Relaxed structures from a DFT study of S on W's site in free-standing monolayer WS2 (2H) under 4% biaxial tension

They can include metastable forms and reference structures, such as a clean host or a free molecule. Learned potentials proposed many of the starting structures, and made any amorphous part.

A slab (S73W35, charge +2), relaxed in r2SCAN+rVV10:
108
Lattice="19.7807 0 0 -9.8903 17.1306 0 0 0 19" pbc="T T F"
S 3.332 1.923 7.984
S 6.617 1.916 7.979
S 9.903 1.91 7.982
S 13.194 1.905 7.983
S 16.509 1.873 8.002
S -0.027 2.088 7.975
S -1.655 4.84 7.975
S 1.673 4.828 7.967
S 4.968 4.772 7.978
S 8.258 4.767 7.982
S 11.55 4.764 7.982
S 14.844 4.758 7.982
S -3.299 7.635 7.975
S 0.004 7.641 7.974
S 3.304 7.626 7.977
S 6.606 7.62 7.982
S 9.901 7.62 7.982
S 13.191 7.615 7.982
S 4.926 10.449 7.976
S -4.927 10.456 7.976
S -1.647 10.469 7.977
S 1.637 10.466 7.976
S 8.248 10.474 7.984
S 11.544 10.475 7.984
S -6.525 13.277 7.977
S -3.271 13.313 7.975
S -0.008 13.316 7.977
S 3.256 13.3 7.977
S 6.52 13.266 7.977
S 9.877 13.359 8.003
S -8.097 16.061 7.977
S 4.859 16.143 7.976
S 8.053 16.069 7.976
S -4.873 16.165 7.968
S -1.634 16.178 7.979
S 1.622 16.171 7.977
W 6.627 0.006 9.501
W 9.889 0.003 9.5
S 0.821 0.473 9.5
W 14.849 2.849 9.498
W 4.981 2.875 9.5
W 8.261 2.863 9.5
W 11.551 2.862 9.499
W -1.652 2.955 9.499
W 1.665 2.969 9.499
W 3.319 5.736 9.499
W 6.611 5.722 9.5
W 9.904 5.717 9.499
W 13.198 5.711 9.499
W -3.306 5.75 9.498
W 0.013 5.76 9.499
W -4.941 8.567 9.499
W -1.648 8.576 9.499
W 1.65 8.576 9.499
W 4.947 8.562 9.499
W 8.254 8.572 9.499
W 11.546 8.573 9.499
W -6.563 11.391 9.5
W -3.287 11.415 9.5
W -0.006 11.417 9.499
W 3.278 11.404 9.499
W 6.564 11.386 9.499
W 9.892 11.434 9.5
W -8.158 14.22 9.501
W 4.883 14.239 9.499
W -4.895 14.262 9.501
W -1.638 14.271 9.5
W 1.625 14.267 9.499
W 8.136 14.252 9.499
W 6.521 17.049 9.498
W -6.487 17.087 9.501
W 3.253 17.122 9.499
S 3.332 1.924 11.017
S 6.617 1.916 11.022
S 9.904 1.91 11.017
S 13.195 1.905 11.014
S 16.508 1.872 10.995
S -0.027 2.089 11.023
S -1.655 4.841 11.022
S 1.672 4.829 11.031
S 4.968 4.772 11.021
S 8.258 4.768 11.017
S 11.55 4.764 11.017
S 14.845 4.758 11.015
S -3.298 7.634 11.023
S 0.004 7.641 11.024
S 3.304 7.626 11.021
S 6.606 7.621 11.017
S 9.901 7.62 11.017
S 13.191 7.615 11.017
S 4.926 10.449 11.022
S -4.927 10.455 11.024
S -1.647 10.469 11.022
S 1.638 10.466 11.022
S 8.247 10.474 11.015
S 11.544 10.475 11.016
S -6.525 13.276 11.024
S -3.27 13.313 11.025
S -0.007 13.315 11.022
S 3.257 13.3 11.022
S 6.52 13.266 11.021
S 9.875 13.359 10.997
S -8.097 16.062 11.024
S 4.859 16.144 11.021
S 8.053 16.069 11.02
S -4.873 16.165 11.033
S -1.634 16.178 11.022
S 1.623 16.171 11.022

A slab (S73W35, charge +2), relaxed in r2SCAN+rVV10:
108
Lattice="19.7807 0 0 -9.8903 17.1306 0 0 0 19" pbc="T T F"
S 3.341 1.943 7.975
S 6.628 1.92 7.979
S 9.896 1.912 7.972
S 13.163 1.916 7.974
S 16.434 1.934 7.976
S 0.031 2.091 7.981
S -1.677 4.836 7.96
S 1.665 4.849 7.977
S 4.963 4.786 7.971
S 8.249 4.766 7.973
S 11.531 4.765 7.973
S 14.813 4.776 7.974
S -3.302 7.628 7.971
S -0.005 7.646 7.97
S 3.301 7.642 7.968
S 6.595 7.615 7.974
S 9.888 7.606 7.973
S 13.184 7.607 7.972
S -4.922 10.437 7.967
S 8.228 10.443 7.972
S 11.542 10.434 7.98
S -1.643 10.471 7.971
S 1.642 10.474 7.973
S 4.924 10.453 7.969
S -6.527 13.239 7.958
S -3.271 13.311 7.983
S 0.002 13.321 7.971
S 3.267 13.314 7.971
S 6.524 13.266 7.979
S 9.878 13.27 7.976
S 8.095 16.059 7.981
S -4.837 16.167 7.958
S -1.608 16.177 7.967
S 1.635 16.179 7.972
S 4.866 16.167 7.962
S -8.268 16.195 8.444
W 6.664 0.002 9.5
W 9.9 0.008 9.5
W 13.153 0.004 9.5
W 3.543 0.061 9.5
S 18.915 0.502 9.499
W 4.969 2.886 9.499
W 8.263 2.868 9.499
W 11.529 2.865 9.5
W 14.792 2.882 9.5
W -1.684 2.983 9.499
W 1.678 2.968 9.498
W 6.604 5.72 9.499
W 9.889 5.713 9.499
W 13.175 5.716 9.5
W 16.464 5.74 9.499
W -0.015 5.763 9.498
W 3.322 5.761 9.498
W 11.539 8.543 9.5
W -1.652 8.579 9.499
W 1.648 8.581 9.499
W 4.942 8.568 9.499
W 8.24 8.555 9.499
W 14.835 8.556 9.5
W -6.559 11.361 9.5
W -3.284 11.402 9.5
W -0.002 11.423 9.5
W 3.284 11.415 9.5
W 6.564 11.375 9.5
W 9.876 11.388 9.5
W 11.612 14.034 9.5
W 8.158 14.197 9.5
W -4.919 14.262 9.5
W -1.625 14.276 9.5
W 1.635 14.274 9.5
W 4.893 14.264 9.5
W 6.467 17.1 9.5
S -8.268 16.195 10.555
S 3.34 1.945 11.023
S 6.628 1.92 11.019
S 9.896 1.913 11.028
S 13.163 1.916 11.026
S 16.434 1.934 11.023
S 0.032 2.091 11.016
S -1.676 4.836 11.038
S 1.665 4.849 11.02
S 4.963 4.787 11.026
S 8.249 4.767 11.026
S 11.53 4.765 11.026
S 14.814 4.776 11.026
S -3.302 7.628 11.028
S -0.005 7.646 11.028
S 3.301 7.641 11.029
S 6.595 7.614 11.024
S 9.888 7.606 11.026
S 13.184 7.607 11.028
S -4.922 10.437 11.033
S 8.228 10.442 11.027
S 11.542 10.434 11.02
S -1.643 10.47 11.029
S 1.642 10.473 11.026
S 4.924 10.453 11.03
S -6.528 13.239 11.042
S -3.271 13.31 11.017
S 0.002 13.32 11.029
S 3.267 13.314 11.03
S 6.524 13.265 11.021
S 9.878 13.27 11.024
S 8.095 16.06 11.018
S -4.837 16.167 11.042
S -1.608 16.177 11.033
S 1.635 16.179 11.029
S 4.866 16.167 11.039

A slab (S73W35, charge +2, net moment 2 μB), relaxed in r2SCAN+rVV10:
108
Lattice="19.7807 0 0 -9.8903 17.1306 0 0 0 19" pbc="T T F"
S -6.534 13.247 7.949
S -4.849 16.166 7.949
S 3.342 1.948 7.971
S 6.623 1.913 7.983
S 9.893 1.91 7.975
S 13.166 1.913 7.975
S 16.44 1.929 7.979
S 0.027 2.103 7.97
S -1.675 4.837 7.964
S 1.664 4.84 7.975
S 4.96 4.786 7.975
S 8.247 4.764 7.975
S 11.532 4.762 7.978
S 14.816 4.771 7.974
S -3.303 7.628 7.974
S -0.005 7.644 7.973
S 3.299 7.639 7.971
S 6.594 7.614 7.977
S 9.888 7.606 7.976
S 13.183 7.608 7.975
S -4.925 10.441 7.969
S 8.226 10.443 7.976
S 11.545 10.439 7.983
S -1.647 10.472 7.973
S 1.641 10.473 7.976
S 4.925 10.454 7.972
S -3.28 13.314 7.986
S -0.002 13.32 7.974
S 3.268 13.313 7.974
S 6.53 13.269 7.977
S 9.874 13.263 7.973
S 8.081 16.055 7.97
S -1.614 16.175 7.969
S 1.633 16.177 7.975
S 4.865 16.162 7.965
S -8.288 16.205 8.456
W 9.896 0.006 9.5
W 13.15 0.005 9.5
W 3.546 0.068 9.5
S 18.904 0.505 9.499
W 4.971 2.887 9.499
W 8.258 2.867 9.499
W 11.529 2.861 9.5
W 14.797 2.877 9.5
W -1.674 2.984 9.499
W 1.698 2.958 9.499
W 6.602 5.718 9.499
W 9.888 5.711 9.499
W 13.177 5.715 9.499
W 16.461 5.739 9.499
W -0.012 5.761 9.499
W 3.315 5.758 9.498
W 11.536 8.546 9.499
W -1.652 8.581 9.499
W 1.647 8.579 9.499
W 4.942 8.567 9.499
W 8.24 8.554 9.499
W 14.833 8.557 9.499
W -6.555 11.375 9.5
W -3.291 11.403 9.499
W -0.004 11.422 9.499
W 3.284 11.415 9.499
W 6.561 11.38 9.499
W 9.875 11.382 9.5
W 11.605 14.026 9.5
W 8.176 14.181 9.5
W -4.928 14.266 9.5
W -1.63 14.279 9.499
W 1.633 14.271 9.5
W 4.895 14.26 9.5
W -3.238 17.119 9.499
W 6.469 17.089 9.5
S -8.286 16.204 10.548
S 3.343 1.949 11.026
S 6.623 1.913 11.015
S 9.893 1.91 11.024
S 13.166 1.914 11.025
S 16.44 1.929 11.02
S 0.027 2.103 11.027
S -1.674 4.837 11.034
S 1.664 4.84 11.021
S 4.96 4.786 11.022
S 8.247 4.765 11.022
S 11.532 4.762 11.021
S 14.816 4.772 11.025
S -3.303 7.628 11.024
S -0.005 7.644 11.024
S 3.299 7.639 11.026
S 6.594 7.613 11.021
S 9.887 7.606 11.023
S 13.183 7.608 11.024
S -4.924 10.441 11.03
S 8.226 10.442 11.023
S 11.545 10.439 11.016
S -1.646 10.472 11.025
S 1.641 10.473 11.022
S 4.924 10.453 11.026
S -3.28 13.314 11.013
S -0.002 13.32 11.025
S 3.268 13.312 11.025
S 6.53 13.269 11.023
S 9.874 13.263 11.027
S 8.082 16.055 11.029
S -1.614 16.175 11.03
S 1.632 16.177 11.025
S 4.865 16.162 11.035
S -6.534 13.246 11.051
S -4.848 16.166 11.05

A slab (S73W35, charge +2, net moment 2 μB), relaxed in r2SCAN+rVV10:
108
Lattice="19.7807 0 0 -9.8903 17.1306 0 0 0 19" pbc="T T F"
S 3.349 1.934 7.972
S 6.627 1.921 7.975
S 9.906 1.913 7.977
S 13.195 1.906 7.978
S 16.518 1.869 8.01
S -0.014 2.072 7.975
S -1.648 4.836 7.972
S 1.682 4.817 7.97
S 4.977 4.779 7.976
S 8.266 4.772 7.977
S 11.554 4.765 7.979
S 14.843 4.752 7.982
S -3.301 7.627 7.977
S 0.004 7.635 7.976
S 3.305 7.624 7.975
S 6.61 7.621 7.979
S 9.903 7.622 7.98
S 13.192 7.615 7.977
S 4.922 10.444 7.977
S -4.935 10.457 7.975
S -1.652 10.466 7.975
S 1.633 10.461 7.976
S 8.246 10.472 7.979
S 11.537 10.476 7.98
S -6.526 13.285 7.968
S -3.276 13.315 7.974
S -0.014 13.313 7.975
S 3.248 13.294 7.972
S 6.503 13.252 7.973
S 9.878 13.366 8.002
S 8.023 16.047 7.961
S -8.103 16.084 7.974
S 4.844 16.136 7.974
S -4.877 16.179 7.967
S -1.635 16.18 7.973
S 1.617 16.17 7.974
W 6.631 0.011 9.499
W 9.886 0.005 9.499
S 0.77 0.438 9.501
W 14.85 2.842 9.502
W 4.992 2.882 9.499
W 8.267 2.87 9.499
W 11.552 2.861 9.499
W -1.645 2.966 9.502
W 1.694 2.952 9.5
W -3.304 5.736 9.502
W 0.018 5.748 9.502
W 3.326 5.736 9.5
W 6.62 5.724 9.5
W 9.908 5.72 9.499
W 13.198 5.714 9.5
W -4.945 8.565 9.501
W -1.651 8.573 9.501
W 1.651 8.57 9.501
W 4.948 8.558 9.501
W 8.254 8.573 9.5
W 11.548 8.572 9.5
W -6.575 11.401 9.499
W -3.291 11.414 9.5
W -0.011 11.414 9.501
W 3.272 11.401 9.501
W 6.564 11.376 9.502
W 9.886 11.438 9.499
W -8.145 14.22 9.498
W 4.871 14.232 9.5
W 8.103 14.246 9.494
W -4.903 14.272 9.499
W -1.643 14.275 9.499
W 1.62 14.263 9.5
W 6.499 17.024 9.506
W -6.486 17.121 9.499
W 3.245 17.127 9.499
S 3.35 1.933 11.026
S 6.628 1.921 11.023
S 9.905 1.913 11.02
S 13.193 1.905 11.021
S 16.516 1.87 10.997
S -0.011 2.072 11.027
S -1.648 4.836 11.033
S 1.683 4.817 11.032
S 4.978 4.778 11.024
S 8.266 4.771 11.022
S 11.553 4.764 11.02
S 14.841 4.753 11.021
S -3.301 7.628 11.026
S 0.004 7.635 11.027
S 3.306 7.623 11.027
S 6.61 7.62 11.022
S 9.903 7.622 11.02
S 13.191 7.616 11.023
S 4.922 10.444 11.026
S -4.936 10.458 11.025
S -1.652 10.467 11.026
S 1.633 10.461 11.026
S 8.248 10.472 11.022
S 11.537 10.477 11.019
S -6.527 13.286 11.03
S -3.277 13.316 11.025
S -0.014 13.315 11.025
S 3.247 13.295 11.028
S 6.507 13.256 11.027
S 9.877 13.368 10.991
S -8.103 16.083 11.024
S 4.838 16.135 11.027
S 8.02 16.055 11.039
S -4.877 16.179 11.03
S -1.635 16.181 11.025
S 1.616 16.171 11.024

A slab (S73W35), relaxed in r2SCAN+rVV10:
108
Lattice="19.7807 0 0 -9.8903 17.1306 0 0 0 19" pbc="T T F"
S 3.33 1.922 7.984
S 6.618 1.915 7.977
S 9.902 1.909 7.977
S 13.19 1.903 7.98
S 16.501 1.87 8.003
S -0.034 2.089 7.977
S -1.659 4.845 7.978
S 1.672 4.832 7.966
S 4.968 4.773 7.977
S 8.258 4.767 7.977
S 11.546 4.761 7.977
S 14.838 4.759 7.98
S -3.301 7.637 7.972
S 0.003 7.646 7.971
S 3.304 7.629 7.974
S 6.605 7.62 7.977
S 9.897 7.618 7.977
S 13.188 7.613 7.978
S 4.922 10.448 7.972
S -4.927 10.452 7.972
S -1.645 10.47 7.973
S 1.638 10.467 7.972
S 8.243 10.47 7.98
S 11.541 10.469 7.979
S -6.523 13.27 7.978
S -3.266 13.31 7.971
S -0.006 13.314 7.972
S 3.253 13.298 7.969
S 6.513 13.261 7.975
S 9.871 13.353 8.003
S -8.098 16.056 7.977
S 4.851 16.14 7.975
S 8.055 16.07 7.975
S -4.87 16.161 7.966
S -1.631 16.176 7.974
S 1.62 16.168 7.972
W 6.629 0.003 9.5
W 9.889 0.001 9.5
S 0.821 0.474 9.499
W 14.846 2.847 9.5
W 4.981 2.875 9.5
W 8.26 2.863 9.5
W 11.547 2.859 9.5
W -1.659 2.958 9.5
W 1.659 2.972 9.5
W 3.318 5.739 9.5
W 6.61 5.721 9.5
W 9.902 5.716 9.5
W 13.192 5.711 9.5
W -3.313 5.753 9.5
W 0.014 5.766 9.5
W -4.941 8.567 9.5
W -1.649 8.579 9.5
W 1.65 8.579 9.5
W 4.946 8.563 9.5
W 8.25 8.569 9.5
W 11.542 8.568 9.5
W -6.564 11.384 9.5
W -3.285 11.412 9.5
W -0.004 11.418 9.5
W 3.275 11.405 9.5
W 6.56 11.38 9.5
W 9.89 11.432 9.5
W -8.158 14.214 9.5
W 4.877 14.236 9.5
W -4.89 14.258 9.5
W -1.636 14.269 9.5
W 1.624 14.263 9.5
W 8.124 14.252 9.5
W 6.515 17.039 9.5
W -6.488 17.081 9.5
W 3.246 17.121 9.5
S 3.33 1.922 11.016
S 6.618 1.915 11.023
S 9.902 1.909 11.023
S 13.19 1.903 11.021
S 16.501 1.871 10.997
S -0.034 2.089 11.022
S -1.659 4.845 11.022
S 1.672 4.832 11.034
S 4.968 4.773 11.023
S 8.258 4.767 11.023
S 11.546 4.761 11.023
S 14.838 4.759 11.021
S -3.301 7.637 11.028
S 0.003 7.646 11.029
S 3.304 7.629 11.026
S 6.605 7.62 11.023
S 9.897 7.618 11.023
S 13.188 7.613 11.023
S 4.922 10.448 11.028
S -4.927 10.452 11.028
S -1.645 10.47 11.027
S 1.638 10.467 11.029
S 8.243 10.47 11.021
S 11.541 10.469 11.021
S -6.523 13.27 11.022
S -3.267 13.31 11.029
S -0.006 13.314 11.029
S 3.253 13.298 11.031
S 6.513 13.261 11.025
S 9.871 13.353 10.997
S -8.098 16.056 11.022
S 4.851 16.14 11.025
S 8.054 16.07 11.025
S -4.87 16.161 11.034
S -1.631 16.176 11.026
S 1.62 16.168 11.028

A slab (S73W35, charge +1, net moment 1 μB), relaxed in r2SCAN+rVV10:
108
Lattice="19.7807 0 0 -9.8903 17.1306 0 0 0 19" pbc="T T F"
S 3.351 1.935 7.974
S 6.63 1.922 7.976
S 9.907 1.913 7.976
S 13.192 1.905 7.977
S 16.514 1.871 8.006
S -0.012 2.074 7.975
S -1.648 4.839 7.971
S 1.684 4.821 7.969
S 4.98 4.78 7.976
S 8.267 4.772 7.975
S 11.553 4.764 7.977
S 14.84 4.754 7.979
S -3.3 7.629 7.974
S 0.005 7.638 7.973
S 3.307 7.627 7.972
S 6.61 7.622 7.976
S 9.903 7.621 7.977
S 13.192 7.615 7.975
S 4.921 10.445 7.973
S -4.933 10.457 7.974
S -1.649 10.468 7.972
S 1.635 10.463 7.972
S 8.246 10.471 7.976
S 11.538 10.474 7.979
S -6.524 13.283 7.971
S -3.273 13.315 7.974
S -0.011 13.314 7.972
S 3.247 13.295 7.968
S 6.503 13.253 7.972
S 9.877 13.364 8.006
S -8.103 16.082 7.977
S 4.839 16.135 7.972
S 8.024 16.053 7.961
S -4.874 16.178 7.969
S -1.632 16.18 7.972
S 1.617 16.169 7.973
W 6.633 0.011 9.501
W 9.888 0.005 9.501
S 0.769 0.442 9.501
W 14.849 2.842 9.5
W 4.994 2.883 9.5
W 8.269 2.871 9.5
W 11.552 2.86 9.5
W -1.646 2.967 9.5
W 1.694 2.955 9.5
W -3.305 5.738 9.5
W 3.327 5.739 9.5
W 6.621 5.725 9.5
W 9.908 5.72 9.5
W 13.197 5.715 9.5
W 0.02 5.752 9.5
W -4.943 8.566 9.5
W -1.649 8.576 9.5
W 1.652 8.573 9.5
W 4.948 8.56 9.5
W 8.253 8.573 9.5
W 11.549 8.57 9.5
W -6.573 11.398 9.501
W -3.288 11.413 9.501
W -0.008 11.415 9.5
W 3.271 11.403 9.5
W 6.564 11.375 9.5
W 9.886 11.436 9.501
W -8.145 14.217 9.5
W 4.87 14.231 9.5
W 8.101 14.246 9.501
W -4.9 14.272 9.501
W -1.64 14.275 9.501
W 1.621 14.262 9.5
W 6.498 17.021 9.499
W -6.485 17.12 9.5
W 3.244 17.126 9.5
S 3.351 1.935 11.027
S 6.63 1.922 11.025
S 9.907 1.913 11.025
S 13.192 1.905 11.024
S 16.515 1.87 10.993
S -0.012 2.073 11.025
S -1.648 4.839 11.03
S 1.684 4.82 11.032
S 4.98 4.78 11.025
S 8.267 4.772 11.026
S 11.553 4.764 11.024
S 14.84 4.754 11.022
S -3.3 7.629 11.027
S 0.005 7.638 11.028
S 3.307 7.627 11.029
S 6.61 7.622 11.025
S 9.903 7.621 11.023
S 13.192 7.615 11.026
S 4.922 10.445 11.028
S -4.933 10.457 11.027
S -1.649 10.468 11.029
S 1.635 10.463 11.029
S 8.246 10.471 11.024
S 11.538 10.474 11.022
S -6.524 13.283 11.031
S -3.273 13.315 11.028
S -0.011 13.314 11.029
S 3.248 13.295 11.033
S 6.503 13.253 11.028
S 9.877 13.364 10.995
S -8.103 16.082 11.024
S 4.84 16.135 11.028
S 8.025 16.052 11.039
S -4.874 16.179 11.032
S -1.632 16.18 11.029
S 1.617 16.169 11.028

A slab (S73W35, charge +1, net moment 1 μB), relaxed in HSE06:
108
Lattice="19.7116 0 0 -9.8558 17.0708 0 0 0 19" pbc="T T F"
S 3.344 1.932 7.977
S 6.61 1.916 7.98
S 9.874 1.907 7.981
S 13.147 1.898 7.982
S 16.46 1.862 8.013
S -0.004 2.065 7.987
S 11.514 4.748 7.982
S 14.79 4.737 7.984
S -1.641 4.824 7.975
S 1.68 4.807 7.973
S 4.965 4.766 7.98
S 8.24 4.757 7.98
S -3.288 7.604 7.979
S 0.006 7.613 7.978
S 3.295 7.602 7.977
S 6.588 7.596 7.981
S 9.87 7.595 7.982
S 13.146 7.589 7.98
S -4.915 10.422 7.979
S -1.644 10.432 7.977
S 1.628 10.427 7.976
S 4.903 10.407 7.977
S 8.217 10.434 7.981
S 11.498 10.439 7.984
S -6.501 13.239 7.974
S 3.231 13.246 7.972
S 6.473 13.203 7.976
S -3.261 13.27 7.978
S -0.013 13.268 7.977
S 9.841 13.32 8.013
S -8.075 16.038 7.99
S 7.98 15.987 7.964
S -4.853 16.123 7.972
S -1.625 16.124 7.977
S 1.609 16.113 7.977
S 4.815 16.074 7.976
W 6.612 0.011 9.5
W 9.853 0.005 9.5
S 0.775 0.441 9.502
W 14.797 2.832 9.5
W 1.694 2.948 9.5
W 4.98 2.875 9.5
W 8.242 2.862 9.5
W 11.513 2.851 9.5
W -1.633 2.96 9.5
W -3.291 5.719 9.501
W 0.021 5.733 9.501
W 3.316 5.721 9.5
W 6.6 5.706 9.5
W 9.875 5.7 9.5
W 13.152 5.695 9.501
W -4.925 8.537 9.501
W -1.643 8.547 9.501
W 1.646 8.544 9.501
W 4.931 8.53 9.5
W 8.225 8.543 9.5
W 11.508 8.541 9.5
W 6.538 11.334 9.5
W -6.549 11.362 9.501
W -3.277 11.375 9.501
W -0.009 11.375 9.501
W 3.258 11.361 9.5
W 9.851 11.396 9.5
W -8.113 14.173 9.5
W -4.882 14.224 9.5
W -1.634 14.225 9.501
W 1.613 14.211 9.5
W 4.846 14.178 9.5
W 8.064 14.188 9.5
W 6.465 16.957 9.5
W -6.456 17.065 9.5
W 3.23 17.065 9.501
S 3.345 1.932 11.022
S 6.61 1.916 11.02
S 9.874 1.907 11.02
S 13.147 1.898 11.019
S 16.46 1.861 10.987
S -0.003 2.063 11.013
S 11.514 4.748 11.019
S 14.79 4.737 11.017
S -1.64 4.823 11.026
S 1.68 4.807 11.028
S 4.965 4.766 11.02
S 8.24 4.757 11.021
S -3.288 7.604 11.023
S 0.006 7.613 11.023
S 3.296 7.601 11.024
S 6.588 7.596 11.02
S 9.87 7.595 11.019
S 13.146 7.589 11.021
S -4.915 10.422 11.023
S -1.644 10.432 11.024
S 1.628 10.427 11.025
S 4.903 10.407 11.023
S 8.217 10.434 11.019
S 11.498 10.439 11.017
S -6.501 13.239 11.027
S 3.231 13.246 11.029
S 6.473 13.203 11.024
S -3.261 13.27 11.023
S -0.013 13.268 11.025
S 9.841 13.32 10.988
S -8.076 16.039 11.01
S 7.98 15.986 11.036
S -4.854 16.123 11.028
S -1.625 16.124 11.024
S 1.609 16.113 11.023
S 4.816 16.074 11.025

A slab (S73W35), relaxed in HSE06:
108
Lattice="19.7116 0 0 -9.8558 17.0708 0 0 0 19" pbc="T T F"
S 3.322 1.918 7.989
S 6.598 1.91 7.982
S 9.869 1.903 7.982
S 13.146 1.897 7.985
S 16.446 1.862 8.01
S -0.026 2.082 7.99
S 11.508 4.746 7.982
S 14.789 4.743 7.985
S -1.65 4.831 7.984
S 1.669 4.821 7.97
S 4.953 4.759 7.982
S 8.231 4.751 7.983
S -3.288 7.612 7.977
S 0.005 7.622 7.976
S 3.293 7.605 7.979
S 6.583 7.594 7.982
S 9.865 7.592 7.982
S 13.144 7.588 7.983
S -4.908 10.418 7.977
S -1.639 10.435 7.978
S 1.633 10.432 7.976
S 4.905 10.412 7.977
S 8.216 10.434 7.985
S 11.503 10.434 7.985
S -6.499 13.226 7.984
S 6.486 13.212 7.978
S -3.253 13.265 7.976
S -0.005 13.269 7.976
S 3.241 13.251 7.974
S 9.835 13.309 8.009
S -8.071 16.009 7.992
S 8.016 16.006 7.981
S -4.848 16.106 7.97
S -1.624 16.121 7.979
S 1.615 16.113 7.977
S 4.831 16.081 7.979
W 6.608 0.004 9.5
W 9.856 0.002 9.5
S 0.83 0.476 9.5
W 14.797 2.838 9.5
W -1.645 2.948 9.5
W 4.966 2.867 9.5
W 8.234 2.854 9.5
W 11.508 2.85 9.5
W 1.658 2.967 9.5
W -3.299 5.735 9.5
W 0.017 5.749 9.5
W 3.308 5.722 9.5
W 6.589 5.702 9.5
W 9.87 5.697 9.5
W 13.147 5.691 9.5
W -4.922 8.539 9.5
W 4.93 8.534 9.5
W 8.223 8.539 9.5
W 11.503 8.539 9.5
W -1.642 8.551 9.5
W 1.645 8.551 9.5
W -6.539 11.346 9.5
W 6.537 11.34 9.5
W -3.272 11.374 9.5
W -0.003 11.379 9.5
W 3.263 11.366 9.5
W 9.857 11.393 9.5
W -8.128 14.17 9.5
W -4.87 14.211 9.5
W -1.629 14.22 9.5
W 1.619 14.214 9.5
W 4.858 14.184 9.5
W 8.092 14.194 9.5
W -6.459 17.024 9.5
W 6.485 16.979 9.5
W 3.235 17.061 9.5
S 3.322 1.919 11.01
S 6.597 1.91 11.018
S 9.869 1.903 11.018
S 13.146 1.897 11.015
S 16.446 1.862 10.991
S -0.026 2.08 11.009
S 11.508 4.746 11.018
S 14.789 4.743 11.016
S -1.65 4.831 11.017
S 1.669 4.821 11.03
S 4.953 4.759 11.018
S 8.231 4.752 11.018
S -3.288 7.612 11.024
S 0.005 7.622 11.024
S 3.293 7.605 11.021
S 6.583 7.594 11.018
S 9.865 7.592 11.018
S 13.143 7.588 11.017
S -4.908 10.418 11.024
S -1.639 10.435 11.022
S 1.633 10.432 11.024
S 4.905 10.412 11.024
S 8.216 10.434 11.015
S 11.502 10.434 11.016
S -6.499 13.227 11.017
S 6.487 13.212 11.022
S -3.254 13.265 11.024
S -0.005 13.269 11.024
S 3.241 13.251 11.027
S 9.835 13.309 10.991
S -8.073 16.01 11.007
S 8.015 16.006 11.02
S -4.848 16.106 11.03
S -1.624 16.121 11.021
S 1.615 16.113 11.024
S 4.831 16.081 11.022

A slab (S73W35, charge +2), relaxed in HSE06:
108
Lattice="19.7116 0 0 -9.8558 17.0708 0 0 0 19" pbc="T T F"
S 3.358 1.939 7.973
S 6.618 1.919 7.98
S 9.876 1.908 7.979
S 13.149 1.9 7.979
S 16.477 1.854 8.016
S 0.003 2.063 7.986
S 11.518 4.749 7.983
S 14.791 4.73 7.984
S -1.632 4.824 7.968
S 1.689 4.799 7.975
S 4.972 4.77 7.98
S 8.246 4.759 7.978
S -3.289 7.595 7.983
S 0.005 7.608 7.98
S 3.297 7.599 7.975
S 6.591 7.596 7.979
S 9.873 7.598 7.983
S 13.149 7.59 7.978
S -4.923 10.425 7.983
S -1.648 10.43 7.976
S 1.623 10.421 7.977
S 4.901 10.403 7.978
S 8.22 10.434 7.978
S 11.491 10.442 7.986
S -6.495 13.245 7.969
S 3.223 13.24 7.97
S 6.459 13.192 7.971
S -3.265 13.272 7.981
S -0.019 13.266 7.977
S 9.845 13.337 8.018
S -8.071 16.041 7.989
S 7.94 15.964 7.951
S -4.855 16.135 7.975
S -1.625 16.126 7.976
S 1.606 16.112 7.979
S 4.798 16.065 7.97
W 3.401 0.014 9.503
W 6.617 0.015 9.502
W 9.851 0.007 9.501
S 0.764 0.428 9.509
W 11.515 2.848 9.501
W 14.8 2.826 9.501
W 1.713 2.938 9.503
W 4.989 2.88 9.502
W 8.248 2.866 9.501
W -1.621 2.976 9.501
W -3.285 5.703 9.502
W 0.026 5.724 9.502
W 3.322 5.722 9.502
W 6.607 5.707 9.501
W 9.878 5.702 9.501
W 13.156 5.697 9.502
W -4.929 8.535 9.503
W -1.645 8.546 9.502
W 1.648 8.538 9.501
W 4.932 8.526 9.501
W 8.225 8.545 9.501
W 11.514 8.541 9.502
W 6.541 11.33 9.5
W -6.56 11.373 9.503
W -3.278 11.373 9.503
W -0.014 11.372 9.502
W 3.253 11.357 9.501
W 9.846 11.4 9.502
W -8.091 14.171 9.503
W -4.888 14.233 9.503
W -1.637 14.229 9.502
W 1.607 14.208 9.501
W 4.836 14.171 9.5
W 8.029 14.175 9.503
W 6.437 16.935 9.498
W 3.229 17.068 9.501
S 3.36 1.94 11.032
S 6.618 1.92 11.023
S 9.876 1.909 11.023
S 13.149 1.9 11.023
S 16.477 1.852 10.983
S 0.005 2.063 11.021
S 11.517 4.748 11.02
S 14.79 4.728 11.019
S -1.632 4.823 11.037
S 1.69 4.8 11.029
S 4.973 4.77 11.023
S 8.246 4.76 11.024
S -3.289 7.595 11.022
S 0.006 7.609 11.024
S 3.298 7.6 11.027
S 6.591 7.596 11.022
S 9.872 7.597 11.02
S 13.148 7.589 11.026
S -4.923 10.424 11.023
S -1.647 10.43 11.028
S 1.624 10.422 11.026
S 4.901 10.403 11.023
S 8.219 10.433 11.024
S 11.49 10.441 11.019
S -6.495 13.246 11.038
S 3.223 13.24 11.031
S 6.457 13.19 11.03
S -3.264 13.272 11.024
S -0.018 13.267 11.026
S 9.844 13.336 10.987
S -8.07 16.044 11.019
S 7.943 15.961 11.049
S -4.854 16.135 11.031
S -1.624 16.127 11.028
S 1.606 16.113 11.023
S 4.801 16.065 11.03
